Relaxed structures from a DFT study of these cases:
- pseudomorphic V on Ni(110)
- V (Im-3m)

They can include metastable forms and reference structures, such as a clean host or a free molecule. Learned potentials proposed many of the starting structures, and made any amorphous part.

Whole layers (Ni11V, net moment 5.7 μB), relaxed in r2SCAN+rVV10 with the first 3 atoms held:
12
Lattice="2.4508 0 0 0 3.4659 0 0 0 34.3" pbc="T T F"
Ni 0 0 2
Ni 1.225 1.733 3.225
Ni 0 0 4.451
Ni 1.225 1.733 5.688
Ni 0 0 6.907
Ni 1.225 1.733 8.13
Ni 0 0 9.363
Ni 1.225 1.733 10.584
Ni 0 0 11.806
Ni 1.225 1.733 13.042
Ni 0 0 14.304
V 1.225 1.733 15.468

Whole layers (Ni11V, net moment 6.9 μB), relaxed in PBEsol with the first 3 atoms held:
12
Lattice="2.4489 0 0 0 3.4632 0 0 0 34.2732" pbc="T T F"
Ni 0 0 1.998
Ni 1.224 1.732 3.223
Ni 0 0 4.447
Ni 1.224 1.732 5.681
Ni 0 0 6.891
Ni 1.224 1.732 8.12
Ni 0 0 9.347
Ni 1.224 1.732 10.57
Ni 0 0 11.798
Ni 1.224 1.732 13.048
Ni 0 0 14.293
V 1.224 1.732 15.436

Whole layers (Ni11V, net moment 6.9 μB), relaxed in rev-vdW-DF2 with the first 3 atoms held:
12
Lattice="2.473 0 0 0 3.4973 0 0 0 34.6108" pbc="T T F"
Ni 0 0 2.018
Ni 1.236 1.749 3.255
Ni 0 0 4.491
Ni 1.236 1.749 5.739
Ni 0 0 6.961
Ni 1.236 1.749 8.202
Ni 0 0 9.441
Ni 1.236 1.749 10.677
Ni 0 0 11.916
Ni 1.236 1.749 13.181
Ni 0 0 14.442
V 1.236 1.749 15.582

Whole layers (Ni11V, net moment 7.5 μB), relaxed in RPBE with the first 3 atoms held:
12
Lattice="2.5128 0 0 0 3.5536 0 0 0 35.1678" pbc="T T F"
Ni 0 0 2.051
Ni 1.256 1.777 3.307
Ni 0 0 4.563
Ni 1.256 1.777 5.832
Ni 0 0 7.071
Ni 1.256 1.777 8.332
Ni 0 0 9.591
Ni 1.256 1.777 10.846
Ni 0 0 12.105
Ni 1.256 1.777 13.39
Ni 0 0 14.672
V 1.256 1.777 15.82

Whole layers (Ni11V2, net moment 6 μB), relaxed in PBEsol with the first 3 atoms held:
13
Lattice="2.4489 0 0 0 3.4632 0 0 0 34.2732" pbc="T T F"
Ni 0 0 1.998
Ni 1.224 1.732 3.223
Ni 0 0 4.447
Ni 1.224 1.732 5.681
Ni 2.449 0 6.891
Ni 1.224 1.732 8.119
Ni 2.448 0.001 9.346
Ni 1.224 1.732 10.563
Ni 2.448 0.001 11.802
Ni 1.224 1.732 13.025
Ni 2.448 0.001 14.274
V 1.223 1.733 15.525
V 2.448 0.001 17.022

Whole layers (Ni11V2, net moment 6.1 μB), relaxed in rev-vdW-DF2 with the first 3 atoms held:
13
Lattice="2.473 0 0 0 3.4973 0 0 0 34.6108" pbc="T T F"
Ni 0 0 2.018
Ni 1.236 1.749 3.255
Ni 0 0 4.491
Ni 1.236 1.749 5.739
Ni 0 0 6.96
Ni 1.237 1.749 8.202
Ni 0 0 9.44
Ni 1.237 1.749 10.669
Ni 0 0.001 11.921
Ni 1.237 1.749 13.157
Ni 0 0.001 14.42
V 1.237 1.75 15.679
V 0 0.001 17.178

Whole layers (Ni11V2, net moment 6 μB), relaxed in RPBE with the first 3 atoms held:
13
Lattice="2.5128 0 0 0 3.5536 0 0 0 35.1678" pbc="T T F"
Ni 0 0 2.051
Ni 1.256 1.777 3.307
Ni 0 0 4.563
Ni 1.256 1.777 5.831
Ni 0 0 7.07
Ni 1.256 1.777 8.331
Ni 0 0 9.589
Ni 1.256 1.777 10.835
Ni 0 0 12.107
Ni 1.256 1.777 13.362
Ni 0 0 14.644
V 1.257 1.777 15.922
V 0 0 17.43

Whole layers (Ni11V2, net moment 6.4 μB), relaxed in r2SCAN+rVV10 with the first 3 atoms held:
13
Lattice="2.4508 0 0 0 3.4659 0 0 0 34.3" pbc="T T F"
Ni 0 0 2
Ni 1.225 1.733 3.225
Ni 0 0 4.451
Ni 1.226 1.733 5.688
Ni 0.001 0 6.905
Ni 1.226 1.733 8.131
Ni 0.002 0 9.365
Ni 1.227 1.733 10.575
Ni 0.003 0 11.819
Ni 1.229 1.733 13.037
Ni 0.003 0 14.281
V 1.229 1.733 15.562
V 0.004 0 17.112

Whole layers (Ni11V2, net moment 10.6 μB), relaxed in r2SCAN+rVV10 with the first 3 atoms held:
13
Lattice="2.4508 0 0 0 3.4659 0 0 0 34.3" pbc="T T F"
Ni 0 0 2
Ni 1.225 1.733 3.225
Ni 0 0 4.451
Ni 1.225 1.733 5.687
Ni 0 0 6.905
Ni 1.225 1.733 8.127
Ni 0 0 9.361
Ni 1.225 1.733 10.575
Ni 0 0 11.807
Ni 1.225 1.733 13.038
Ni 0 0 14.288
V 1.225 1.733 15.491
V 1.225 0 17.26

Whole layers (Ni11V2, net moment 9 μB), relaxed in r2SCAN+rVV10 with the first 3 atoms held:
13
Lattice="2.4508 0 0 0 3.4659 0 0 0 34.3" pbc="T T F"
Ni 0 0 2
Ni 1.225 1.733 3.225
Ni 0 0 4.451
Ni 1.225 1.733 5.688
Ni 0 0 6.904
Ni 1.225 1.733 8.133
Ni 0 0 9.36
Ni 1.225 1.733 10.583
Ni 0 0 11.806
Ni 1.225 1.733 13.06
Ni 0 0 14.209
V 0 1.733 15.705
V 1.225 0 17.237

Whole layers (Ni11V2, net moment 10.4 μB), relaxed in r2SCAN+rVV10 with the first 3 atoms held:
13
Lattice="2.4508 0 0 0 3.4659 0 0 0 34.3" pbc="T T F"
Ni 0 0 2
Ni 1.225 1.733 3.225
Ni 0 0 4.451
Ni 1.225 1.733 5.687
Ni 0 0 6.902
Ni 1.225 1.733 8.133
Ni 0 0 9.357
Ni 1.225 1.733 10.582
Ni 0 0 11.802
Ni 1.225 1.733 13.062
Ni 0 0 14.205
V 0 1.733 15.697
V 0 0 17.456

Whole layers (Ni11V3, net moment 6.5 μB), relaxed in PBEsol with the first 3 atoms held:
14
Lattice="2.4489 0 0 0 3.4632 0 0 0 34.2732" pbc="T T F"
Ni 0 0 1.998
Ni 1.224 1.732 3.223
Ni 0 0 4.447
Ni 1.224 1.732 5.681
Ni 0 0 6.891
Ni 1.225 1.732 8.12
Ni 0 0 9.346
Ni 1.225 1.732 10.563
Ni 0.001 0 11.802
Ni 1.225 1.732 13.027
Ni 0.001 0 14.291
V 1.225 1.732 15.501
V 2.448 0 17.051
V 1.223 1.732 18.47

Whole layers (Ni11V3, net moment 6.4 μB), relaxed in rev-vdW-DF2 with the first 3 atoms held:
14
Lattice="2.473 0 0 0 3.4973 0 0 0 34.6108" pbc="T T F"
Ni 0 0 2.018
Ni 1.236 1.749 3.255
Ni 0 0 4.491
Ni 1.236 1.749 5.739
Ni 0 0 6.96
Ni 1.236 1.749 8.201
Ni 0 0 9.44
Ni 1.236 1.749 10.669
Ni 2.473 0 11.921
Ni 1.236 1.749 13.159
Ni 2.472 0 14.438
V 1.236 1.749 15.651
V 2.471 0 17.207
V 1.234 1.749 18.622

Whole layers (Ni11V3, net moment 7 μB), relaxed in RPBE with the first 3 atoms held:
14
Lattice="2.5128 0 0 0 3.5536 0 0 0 35.1678" pbc="T T F"
Ni 0 0 2.051
Ni 1.256 1.777 3.307
Ni 0 0 4.563
Ni 1.256 1.777 5.832
Ni 2.512 0 7.07
Ni 1.255 1.777 8.332
Ni 2.511 0 9.591
Ni 1.254 1.777 10.838
Ni 2.51 0 12.11
Ni 1.253 1.777 13.368
Ni 2.509 0 14.667
V 1.252 1.776 15.897
V 2.507 0 17.462
V 1.249 1.777 18.883

Whole layers (Ni11V3, net moment 8.7 μB), relaxed in r2SCAN+rVV10 with the first 3 atoms held:
14
Lattice="2.4508 0 0 0 3.4659 0 0 0 34.3" pbc="T T F"
Ni 0 0 2
Ni 1.225 1.733 3.225
Ni 0 0 4.451
Ni 1.225 1.731 5.687
Ni 2.45 0.002 6.903
Ni 1.224 1.736 8.13
Ni 2.449 0.001 9.36
Ni 1.224 1.734 10.573
Ni 2.449 0.002 11.813
Ni 1.223 1.734 13.032
Ni 2.448 0.001 14.291
V 1.223 1.734 15.536
V 0.017 0.001 17.092
V 1.265 1.734 18.582

Whole layers (Ni11V3, net moment 8.8 μB), relaxed in r2SCAN+rVV10 with the first 3 atoms held:
14
Lattice="2.4508 0 0 0 3.4659 0 0 0 34.3" pbc="T T F"
Ni 0 0 2
Ni 1.225 1.733 3.225
Ni 0 0 4.451
Ni 1.226 1.731 5.687
Ni 0 0.002 6.903
Ni 1.226 1.736 8.13
Ni 0 0.001 9.36
Ni 1.226 1.734 10.572
Ni 0.001 0.002 11.813
Ni 1.227 1.734 13.032
Ni 0.002 0.001 14.29
V 1.23 1.734 15.537
V 0.043 0.001 17.092
V 1.311 1.735 18.581

Whole layers (Ni11V3, net moment 5.7 μB), relaxed in r2SCAN+rVV10 with the first 3 atoms held:
14
Lattice="2.4508 0 0 0 3.4659 0 0 0 34.3" pbc="T T F"
Ni 0 0 2
Ni 1.225 1.733 3.225
Ni 0 0 4.451
Ni 1.225 1.731 5.687
Ni 0 0.003 6.904
Ni 1.225 1.736 8.127
Ni 0 0.001 9.361
Ni 1.225 1.734 10.572
Ni 0 0.002 11.81
Ni 1.225 1.735 13.032
Ni 0 0.002 14.306
V 1.225 1.734 15.484
V 1.225 0.001 17.133
V 1.225 1.734 18.809

Whole layers (Ni11V3, net moment 8.7 μB), relaxed in r2SCAN+rVV10 with the first 3 atoms held:
14
Lattice="2.4508 0 0 0 3.4659 0 0 0 34.3" pbc="T T F"
Ni 0 0 2
Ni 1.225 1.733 3.225
Ni 0 0 4.451
Ni 1.226 1.731 5.687
Ni 0.001 0.002 6.903
Ni 1.226 1.736 8.13
Ni 0.001 0 9.359
Ni 1.227 1.734 10.572
Ni 0.002 0.002 11.813
Ni 1.228 1.734 13.032
Ni 0.003 0.001 14.291
V 1.228 1.734 15.536
V 2.442 0.001 17.092
V 1.203 1.734 18.582

Whole layers (Ni11V3, net moment 5.6 μB), relaxed in r2SCAN+rVV10 with the first 3 atoms held:
14
Lattice="2.4508 0 0 0 3.4659 0 0 0 34.3" pbc="T T F"
Ni 0 0 2
Ni 1.225 1.733 3.225
Ni 0 0 4.451
Ni 1.225 1.735 5.686
Ni 0 3.464 6.902
Ni 1.225 1.73 8.132
Ni 0 3.464 9.357
Ni 1.225 1.732 10.58
Ni 0 3.464 11.805
Ni 1.225 1.731 13.055
Ni 0 3.464 14.211
V 0 1.73 15.674
V 1.225 3.463 17.07
V 1.225 1.73 18.76

Whole layers (Ni11V3, net moment 6.5 μB), relaxed in r2SCAN+rVV10 with the first 3 atoms held:
14
Lattice="2.4508 0 0 0 3.4659 0 0 0 34.3" pbc="T T F"
Ni 0 0 2
Ni 1.225 1.733 3.225
Ni 0 0 4.451
Ni 1.225 1.73 5.686
Ni 0 0.003 6.902
Ni 1.225 1.736 8.132
Ni 0 0.001 9.355
Ni 1.225 1.734 10.581
Ni 0 0.002 11.8
Ni 1.225 1.735 13.057
Ni 0 0.002 14.215
V 0 1.735 15.665
V 0 0.002 17.33
V 1.225 1.735 18.709

Whole layers (Ni11V3, net moment 5.6 μB), relaxed in r2SCAN+rVV10 with the first 3 atoms held:
14
Lattice="2.4508 0 0 0 3.4659 0 0 0 34.3" pbc="T T F"
Ni 0 0 2
Ni 1.225 1.733 3.225
Ni 0 0 4.451
Ni 1.225 1.731 5.685
Ni 0 0.002 6.901
Ni 1.225 1.736 8.132
Ni 0 0.001 9.354
Ni 1.225 1.734 10.58
Ni 0 0.001 11.801
Ni 1.225 1.734 13.057
Ni 0 0.001 14.21
V 0 1.734 15.683
V 0 0.001 17.379
V 0 1.734 19.098

Whole layers (Ni11V, net moment 8.2 μB), relaxed in r2SCAN+rVV10 with the first 3 atoms held:
12
Lattice="2.4508 0 0 0 3.4659 0 0 0 34.3" pbc="T T F"
Ni 0 0 2
Ni 1.225 1.733 3.225
Ni 0 0 4.451
Ni 1.225 1.735 5.68
Ni 2.45 0.003 6.898
Ni 1.224 1.737 8.138
Ni 2.448 0.005 9.345
Ni 1.222 1.739 10.592
Ni 2.448 0.007 11.816
Ni 1.222 1.74 13.028
V 2.447 0.007 14.335
Ni 1.223 1.742 15.58

Whole layers (Ni11V, net moment 5.4 μB), relaxed in PBEsol with the first 3 atoms held:
12
Lattice="2.4489 0 0 0 3.4632 0 0 0 34.2732" pbc="T T F"
Ni 0 0 1.998
Ni 1.224 1.732 3.223
Ni 0 0 4.447
Ni 1.224 1.731 5.68
Ni 0 3.463 6.888
Ni 1.224 1.731 8.126
Ni 2.448 3.462 9.339
Ni 1.224 1.73 10.574
Ni 2.448 3.462 11.812
Ni 1.223 1.731 13.023
V 2.447 3.463 14.293
Ni 1.223 1.731 15.558

Whole layers (Ni11V, net moment 5.4 μB), relaxed in rev-vdW-DF2 with the first 3 atoms held:
12
Lattice="2.473 0 0 0 3.4973 0 0 0 34.6108" pbc="T T F"
Ni 0 0 2.018
Ni 1.236 1.749 3.255
Ni 0 0 4.491
Ni 1.237 1.748 5.737
Ni 0.001 3.497 6.956
Ni 1.238 1.748 8.208
Ni 0.002 3.497 9.432
Ni 1.239 1.748 10.68
Ni 0.003 3.496 11.934
Ni 1.24 1.747 13.155
V 0.003 3.496 14.43
Ni 1.24 1.747 15.711

Whole layers (Ni11V, net moment 5.8 μB), relaxed in RPBE with the first 3 atoms held:
12
Lattice="2.5128 0 0 0 3.5536 0 0 0 35.1678" pbc="T T F"
Ni 0 0 2.051
Ni 1.256 1.777 3.307
Ni 0 0 4.563
Ni 1.257 1.777 5.831
Ni 0.002 0 7.068
Ni 1.259 1.777 8.342
Ni 0.004 0 9.585
Ni 1.261 1.777 10.853
Ni 0.006 0 12.126
Ni 1.263 1.777 13.368
V 0.007 0 14.656
Ni 1.264 1.777 15.954
